Relaxed structures from a DFT study of CN adsorbed on Ni/Si-terminated NiSi(111)

They can include metastable forms and reference structures, such as a clean host or a free molecule. Learned potentials proposed many of the starting structures, and made any amorphous part.

A slab (CNNi42Si48), relaxed in rev-vdW-DF2 with the first 51 atoms held:
92
Lattice="12.2077 0 0 -3.6401 9.4845 0 0 0 25" pbc="T T F"
Si 10.925 0.632 6
Si 5.643 3.794 6
Si 0.36 6.955 6
Ni 10.224 2.833 6.214
Ni 4.942 5.995 6.214
Ni -0.341 9.156 6.214
Si 5.426 0.475 6.349
Si 0.144 3.637 6.349
Si 7.069 6.798 6.349
Si 1.746 1.488 6.425
Si 8.671 4.65 6.425
Si 3.389 7.811 6.425
Ni 3.874 2.291 6.56
Ni -1.409 5.453 6.56
Ni 5.516 8.614 6.56
Si 8.455 1.331 6.774
Si 3.172 4.492 6.774
Si -2.11 7.654 6.774
Ni 6.365 2.25 7.511
Ni 1.083 5.412 7.511
Ni 8.008 8.573 7.511
Ni -0.119 1.743 7.78
Ni 6.806 4.905 7.78
Ni 1.523 8.066 7.78
Si 9.998 2.662 8.517
Si 4.716 5.824 8.517
Si -0.567 8.985 8.517
Ni 2.372 1.702 8.731
Ni 9.297 4.863 8.731
Ni 4.015 8.025 8.731
Si 6.102 0.357 8.942
Si 4.499 2.505 8.866
Si 0.82 3.518 8.942
Si -0.783 5.667 8.866
Si 7.745 6.68 8.942
Si 6.142 8.828 8.866
Ni 8.229 1.16 9.077
Ni 2.947 4.321 9.077
Ni -2.336 7.483 9.077
Si 0.603 0.2 9.291
Si 7.528 3.361 9.291
Si 2.246 6.522 9.291
Ni 10.721 1.119 10.028
Ni 5.438 4.28 10.028
Ni 0.156 7.441 10.028
Ni 4.236 0.612 10.296
Ni -1.046 3.773 10.296
Ni 5.879 6.934 10.296
Si 2.147 1.531 11.033
Si 9.072 4.692 11.033
Si 3.789 7.854 11.033
Ni 6.722 0.554 11.232
Ni 1.44 3.72 11.229
Ni 8.346 6.889 11.271
Si 8.859 1.352 11.41
Si 3.581 4.508 11.427
Si -1.71 7.659 11.418
Si 5.168 2.366 11.483
Si -0.114 5.528 11.499
Si 6.81 8.707 11.453
Ni 0.381 0.005 11.576
Ni 7.305 3.165 11.571
Ni 2.028 6.327 11.577
Si -0.314 2.227 11.791
Si 6.609 5.375 11.764
Si 1.323 8.544 11.796
Ni 9.771 3.138 12.542
Ni -0.798 9.456 12.539
Ni 4.475 6.297 12.593
Ni 4.929 8.95 12.823
Ni 3.285 2.605 12.856
Ni -2.008 5.776 12.869
Si 6.561 0.262 13.642
Si 1.278 3.452 13.637
Ni 5.735 2.505 13.705
Ni 0.438 5.685 13.724
Si 8.161 6.593 13.675
Ni 7.37 8.838 13.669
Si 0.932 0.031 13.931
Si 7.867 3.183 13.931
Ni 6.427 4.997 13.935
Si 9.512 1.222 14.023
Ni -0.492 1.858 13.98
Si 4.217 4.378 14.02
Si 2.567 6.385 13.952
Si -1.073 7.561 14.036
Ni 1.129 8.188 13.988
Si 4.206 0.905 14.226
Si -1.08 4.063 14.234
Si 5.796 7.275 14.229
C 5.291 7.323 16.011
N 4.965 7.356 17.131

A slab (CNNi42Si48), relaxed in rev-vdW-DF2 with the first 51 atoms held:
92
Lattice="12.2077 0 0 -3.6401 9.4845 0 0 0 25" pbc="T T F"
Si 10.925 0.632 6
Si 5.643 3.794 6
Si 0.36 6.955 6
Ni 10.224 2.833 6.214
Ni 4.942 5.995 6.214
Ni -0.341 9.156 6.214
Si 5.426 0.475 6.349
Si 0.144 3.637 6.349
Si 7.069 6.798 6.349
Si 1.746 1.488 6.425
Si 8.671 4.65 6.425
Si 3.389 7.811 6.425
Ni 3.874 2.291 6.56
Ni -1.409 5.453 6.56
Ni 5.516 8.614 6.56
Si 8.455 1.331 6.774
Si 3.172 4.492 6.774
Si -2.11 7.654 6.774
Ni 6.365 2.25 7.511
Ni 1.083 5.412 7.511
Ni 8.008 8.573 7.511
Ni -0.119 1.743 7.78
Ni 6.806 4.905 7.78
Ni 1.523 8.066 7.78
Si 9.998 2.662 8.517
Si 4.716 5.824 8.517
Si -0.567 8.985 8.517
Ni 2.372 1.702 8.731
Ni 9.297 4.863 8.731
Ni 4.015 8.025 8.731
Si 6.102 0.357 8.942
Si 4.499 2.505 8.866
Si 0.82 3.518 8.942
Si -0.783 5.667 8.866
Si 7.745 6.68 8.942
Si 6.142 8.828 8.866
Ni 8.229 1.16 9.077
Ni 2.947 4.321 9.077
Ni -2.336 7.483 9.077
Si 0.603 0.2 9.291
Si 7.528 3.361 9.291
Si 2.246 6.522 9.291
Ni 10.721 1.119 10.028
Ni 5.438 4.28 10.028
Ni 0.156 7.441 10.028
Ni 4.236 0.612 10.296
Ni -1.046 3.773 10.296
Ni 5.879 6.934 10.296
Si 2.147 1.531 11.033
Si 9.072 4.692 11.033
Si 3.789 7.854 11.033
Ni 6.705 0.556 11.225
Ni 1.455 3.714 11.241
Ni 8.35 6.889 11.344
Si 8.832 1.336 11.386
Si 3.593 4.503 11.425
Si -0.048 5.527 11.43
Si -1.694 7.72 11.377
Si 5.186 2.37 11.509
Si 6.81 8.704 11.465
Ni 0.384 0.003 11.56
Ni 7.316 3.193 11.615
Ni 2.041 6.327 11.584
Si -0.295 2.226 11.804
Si 6.577 5.382 11.834
Si 1.312 8.548 11.8
Ni 9.8 3.093 12.438
Ni -1.927 5.753 12.633
Ni 4.458 6.309 12.567
Ni -0.834 9.478 12.633
Ni 4.917 8.944 12.821
Ni 3.306 2.621 12.871
Si 6.52 0.222 13.616
Si 1.251 3.476 13.633
Ni 0.369 5.641 13.724
Ni 7.386 8.945 13.737
Ni 5.747 2.542 13.755
Si 0.922 0.383 13.867
Si 8.648 7.093 13.858
Si 9.504 1.232 13.995
Ni -0.587 2.037 14.025
Si 2.516 6.337 13.954
Si -1.084 7.485 13.968
Ni 1.098 8.179 13.995
Si 7.927 2.966 14.065
Si 4.209 4.408 14.078
Ni 6.354 5.134 14.056
Si 5.875 7.318 14.106
Si 4.221 0.933 14.276
Si -1.367 4.177 14.306
C 8.958 4.489 14.627
N 8.175 5.562 14.672

A slab (CNNi42Si48), relaxed in rev-vdW-DF2 with the first 51 atoms held:
92
Lattice="12.2077 0 0 -3.6401 9.4845 0 0 0 25" pbc="T T F"
Si 10.925 0.632 6
Si 5.643 3.794 6
Si 0.36 6.955 6
Ni 10.224 2.833 6.214
Ni 4.942 5.995 6.214
Ni -0.341 9.156 6.214
Si 5.426 0.475 6.349
Si 0.144 3.637 6.349
Si 7.069 6.798 6.349
Si 1.746 1.488 6.425
Si 8.671 4.65 6.425
Si 3.389 7.811 6.425
Ni 3.874 2.291 6.56
Ni -1.409 5.453 6.56
Ni 5.516 8.614 6.56
Si 8.455 1.331 6.774
Si 3.172 4.492 6.774
Si -2.11 7.654 6.774
Ni 6.365 2.25 7.511
Ni 1.083 5.412 7.511
Ni 8.008 8.573 7.511
Ni -0.119 1.743 7.78
Ni 6.806 4.905 7.78
Ni 1.523 8.066 7.78
Si 9.998 2.662 8.517
Si 4.716 5.824 8.517
Si -0.567 8.985 8.517
Ni 2.372 1.702 8.731
Ni 9.297 4.863 8.731
Ni 4.015 8.025 8.731
Si 6.102 0.357 8.942
Si 4.499 2.505 8.866
Si 0.82 3.518 8.942
Si -0.783 5.667 8.866
Si 7.745 6.68 8.942
Si 6.142 8.828 8.866
Ni 8.229 1.16 9.077
Ni 2.947 4.321 9.077
Ni -2.336 7.483 9.077
Si 0.603 0.2 9.291
Si 7.528 3.361 9.291
Si 2.246 6.522 9.291
Ni 10.721 1.119 10.028
Ni 5.438 4.28 10.028
Ni 0.156 7.441 10.028
Ni 4.236 0.612 10.296
Ni -1.046 3.773 10.296
Ni 5.879 6.934 10.296
Si 2.147 1.531 11.033
Si 9.072 4.692 11.033
Si 3.789 7.854 11.033
Ni 6.724 0.556 11.231
Ni 1.442 3.722 11.224
Ni 8.348 6.878 11.25
Si 8.866 1.36 11.407
Si 3.575 4.526 11.399
Si -1.712 7.665 11.414
Si 6.808 8.711 11.45
Si 5.165 2.368 11.461
Si -0.114 5.532 11.491
Ni 0.38 0.007 11.581
Ni 7.308 3.153 11.555
Ni 2.026 6.332 11.581
Si -0.315 2.23 11.79
Si 6.594 5.37 11.848
Si 1.323 8.547 11.796
Ni 9.77 3.148 12.537
Ni -0.793 9.46 12.534
Ni 4.479 6.312 12.598
Ni 3.282 2.601 12.839
Ni 4.91 8.99 12.832
Ni -2.005 5.782 12.859
Si 6.54 0.283 13.637
Si 1.272 3.456 13.626
Si 8.184 6.642 13.623
Ni 5.722 2.509 13.678
Ni 0.437 5.689 13.718
Ni 7.376 8.871 13.675
Si 0.949 0.056 13.938
Si 7.858 3.174 13.921
Si 9.512 1.261 14.038
Ni -0.491 1.869 13.98
Si 4.188 4.373 13.956
Si 2.563 6.388 13.957
Si -1.074 7.57 14.033
Ni 1.13 8.194 13.989
Ni 6.415 5.034 14.136
Si 4.185 0.911 14.239
Si -1.087 4.073 14.231
Si 5.773 7.397 14.197
C 5.954 5.926 15.73
N 5.541 7.021 16.043

A slab (CNNi42Si48), relaxed in rev-vdW-DF2 with the first 51 atoms held:
92
Lattice="12.2077 0 0 -3.6401 9.4845 0 0 0 25" pbc="T T F"
Si 10.925 0.632 6
Si 5.643 3.794 6
Si 0.36 6.955 6
Ni 10.224 2.833 6.214
Ni 4.942 5.995 6.214
Ni -0.341 9.156 6.214
Si 5.426 0.475 6.349
Si 0.144 3.637 6.349
Si 7.069 6.798 6.349
Si 1.746 1.488 6.425
Si 8.671 4.65 6.425
Si 3.389 7.811 6.425
Ni 3.874 2.291 6.56
Ni -1.409 5.453 6.56
Ni 5.516 8.614 6.56
Si 8.455 1.331 6.774
Si 3.172 4.492 6.774
Si -2.11 7.654 6.774
Ni 6.365 2.25 7.511
Ni 1.083 5.412 7.511
Ni 8.008 8.573 7.511
Ni -0.119 1.743 7.78
Ni 6.806 4.905 7.78
Ni 1.523 8.066 7.78
Si 9.998 2.662 8.517
Si 4.716 5.824 8.517
Si -0.567 8.985 8.517
Ni 2.372 1.702 8.731
Ni 9.297 4.863 8.731
Ni 4.015 8.025 8.731
Si 6.102 0.357 8.942
Si 4.499 2.505 8.866
Si 0.82 3.518 8.942
Si -0.783 5.667 8.866
Si 7.745 6.68 8.942
Si 6.142 8.828 8.866
Ni 8.229 1.16 9.077
Ni 2.947 4.321 9.077
Ni -2.336 7.483 9.077
Si 0.603 0.2 9.291
Si 7.528 3.361 9.291
Si 2.246 6.522 9.291
Ni 10.721 1.119 10.028
Ni 5.438 4.28 10.028
Ni 0.156 7.441 10.028
Ni 4.236 0.612 10.296
Ni -1.046 3.773 10.296
Ni 5.879 6.934 10.296
Si 2.147 1.531 11.033
Si 9.072 4.692 11.033
Si 3.789 7.854 11.033
Ni 1.44 3.716 11.23
Ni 8.367 6.881 11.229
Ni 6.703 0.566 11.271
Si 8.856 1.336 11.418
Si 3.576 4.513 11.409
Si -1.7 7.671 11.427
Si 5.168 2.385 11.452
Si -0.114 5.528 11.484
Si 6.812 8.69 11.498
Ni 0.386 0.003 11.577
Ni 7.308 3.167 11.575
Ni 2.023 6.325 11.571
Si -0.318 2.221 11.795
Si 6.611 5.389 11.792
Si 1.326 8.537 11.764
Ni 9.767 3.133 12.539
Ni 4.487 6.299 12.543
Ni -0.808 9.461 12.602
Ni 3.288 2.625 12.825
Ni -1.998 5.766 12.856
Ni 4.918 8.937 12.868
Si 1.279 3.425 13.64
Si 8.202 6.615 13.636
Si 6.522 0.268 13.675
Ni 5.729 2.514 13.668
Ni 0.451 5.667 13.708
Ni 7.359 8.847 13.724
Si 0.919 0.057 13.949
Si 7.859 3.195 13.932
Si 2.583 6.348 13.93
Ni 1.142 8.163 13.934
Si 9.493 1.238 14.034
Ni -0.512 1.865 13.988
Si 4.229 4.384 14.02
Ni 6.433 5.02 13.981
Si -1.068 7.539 14.02
Si 4.159 0.957 14.233
Si -1.077 4.066 14.227
Si 5.843 7.224 14.237
N 3.692 1.027 15.926
C 3.353 1.075 17.06

A slab (CNNi42Si48), relaxed in rev-vdW-DF2 with the first 51 atoms held:
92
Lattice="12.2077 0 0 -3.6401 9.4845 0 0 0 25" pbc="T T F"
Si 10.925 0.632 6
Si 5.643 3.794 6
Si 0.36 6.955 6
Ni 10.224 2.833 6.214
Ni 4.942 5.995 6.214
Ni -0.341 9.156 6.214
Si 5.426 0.475 6.349
Si 0.144 3.637 6.349
Si 7.069 6.798 6.349
Si 1.746 1.488 6.425
Si 8.671 4.65 6.425
Si 3.389 7.811 6.425
Ni 3.874 2.291 6.56
Ni -1.409 5.453 6.56
Ni 5.516 8.614 6.56
Si 8.455 1.331 6.774
Si 3.172 4.492 6.774
Si -2.11 7.654 6.774
Ni 6.365 2.25 7.511
Ni 1.083 5.412 7.511
Ni 8.008 8.573 7.511
Ni -0.119 1.743 7.78
Ni 6.806 4.905 7.78
Ni 1.523 8.066 7.78
Si 9.998 2.662 8.517
Si 4.716 5.824 8.517
Si -0.567 8.985 8.517
Ni 2.372 1.702 8.731
Ni 9.297 4.863 8.731
Ni 4.015 8.025 8.731
Si 6.102 0.357 8.942
Si 4.499 2.505 8.866
Si 0.82 3.518 8.942
Si -0.783 5.667 8.866
Si 7.745 6.68 8.942
Si 6.142 8.828 8.866
Ni 8.229 1.16 9.077
Ni 2.947 4.321 9.077
Ni -2.336 7.483 9.077
Si 0.603 0.2 9.291
Si 7.528 3.361 9.291
Si 2.246 6.522 9.291
Ni 10.721 1.119 10.028
Ni 5.438 4.28 10.028
Ni 0.156 7.441 10.028
Ni 4.236 0.612 10.296
Ni -1.046 3.773 10.296
Ni 5.879 6.934 10.296
Si 2.147 1.531 11.033
Si 9.072 4.692 11.033
Si 3.789 7.854 11.033
Ni 1.455 3.725 11.207
Ni 8.368 6.859 11.223
Ni 6.702 0.563 11.333
Si 8.83 1.346 11.416
Si 3.585 4.502 11.403
Si -1.708 7.633 11.419
Si 6.843 8.691 11.442
Si 5.199 2.373 11.543
Si -0.119 5.514 11.516
Ni 7.321 3.206 11.602
Ni 2.016 6.327 11.581
Ni -3.247 9.483 11.57
Si -0.271 2.227 11.773
Si 6.57 5.392 11.781
Si 1.302 8.532 11.788
Ni 9.815 3.12 12.484
Ni -0.804 9.435 12.502
Ni 4.448 6.288 12.554
Ni 3.269 2.63 12.836
Ni 4.975 8.88 12.781
Ni -2.034 5.737 12.904
Si 1.264 3.488 13.609
Si 8.158 6.649 13.604
Ni 7.395 8.838 13.702
Ni 5.605 2.577 13.845
Ni 0.382 5.686 13.758
Si 3.022 9.464 13.807
Si 8.128 3.824 13.925
Si 0.967 0.012 13.952
Si 9.637 1.167 13.95
Ni -0.429 1.856 13.965
Ni 6.332 5.129 13.967
Si 2.521 6.334 13.959
Ni 1.13 8.194 14.01
Si 4.163 4.423 14.062
Si -1.087 7.569 14.06
Si 4.121 0.891 14.157
Si -1.109 4.015 14.307
Si 5.785 7.304 14.255
N 6.977 1.539 14.711
C 8.171 2.059 14.743
